Relaxed structures: Fm-3m Ag(111) on Fddd TiGe2(010)

3 cells of Ag(111) on 1 of TiGe2(010), with [11-2] along [100]; the film is strained by +0.9% and +0.3% in the plane and −0.3% along its normal. The learned potential PET-MAD placed the film on the substrate, for up to three pairs of terminations. DFT then relaxed up to 6 Å on each side of the interface, with the rest of the substrate held and the rest of the film rigid, and the same atoms of each slab alone.

The interface (Ag15Ge12Ti6), relaxed in r2SCAN+rVV10:
33
Lattice="5.0156 0 0 2.5078 4.3698 0 0 0 38.4" pbc="T T F"
Ge 3.773 2.191 7.663
Ti 0.006 0.001 8.377
Ge 1.263 2.184 8.874
Ge 5.019 4.365 9.485
Ti 3.761 2.184 10.432
Ge 0.002 0 11.105
Ge 6.267 2.185 11.746
Ti 2.507 0.002 12.47
Ge 3.762 2.185 13.203
Ge 0 0 13.933
Ti 1.255 2.185 14.718
Ge 2.51 0.001 15.353
Ge 3.764 2.185 16.061
Ti 0.003 0.001 16.77
Ge 1.259 2.185 17.563
Ge 2.514 0 18.292
Ti 3.766 2.186 18.809
Ge 0.009 0.004 19.469
Ag 2.511 0.003 21.154
Ag 5.021 1.551 21.497
Ag 2.505 2.826 21.495
Ag 4.145 0.006 23.742
Ag 1.677 1.436 23.764
Ag 4.189 2.942 23.759
Ag 3.348 1.455 26.099
Ag 5.856 2.912 26.099
Ag 3.348 4.368 26.099
Ag 5.024 1.452 28.439
Ag 2.516 2.908 28.439
Ag 5.024 4.365 28.439
Ag 1.682 1.454 30.787
Ag 4.189 2.911 30.787
Ag 6.697 4.368 30.787

The strained slab of Fm-3m Ag(111) alone (Ag15), relaxed in r2SCAN+rVV10:
15
Lattice="5.0156 0 0 2.5078 4.3698 0 0 0 22.4" pbc="T T F"
Ag 5.014 1.456 6.514
Ag 2.505 2.912 6.514
Ag 5.015 4.369 6.514
Ag 1.682 1.454 8.863
Ag 4.189 2.909 8.864
Ag 6.7 4.366 8.865
Ag 3.363 1.452 11.198
Ag 5.871 2.908 11.198
Ag 3.363 4.365 11.198
Ag 5.039 1.448 13.538
Ag 2.531 2.905 13.538
Ag 5.039 4.362 13.538
Ag 1.697 1.451 15.886
Ag 4.204 2.908 15.886
Ag 6.712 4.364 15.886
